Relaxed structures from a DFT study of ZrAl2 (P63/mmc)

They can include metastable forms and reference structures, such as a clean host or a free molecule. Learned potentials proposed many of the starting structures, and made any amorphous part.

A crystal (ZrAl2), relaxed in rev-vdW-DF2:
{"group": "P6_3/mmc", "cell": {"a": 5.277, "c": 8.746}, "sites": [["Al", "2a", 0, 0, 0], ["Al", "6h", 0.1709, 0.3417, 0.75], ["Zr", "4f", "1/3", "2/3", 0.0647]]}
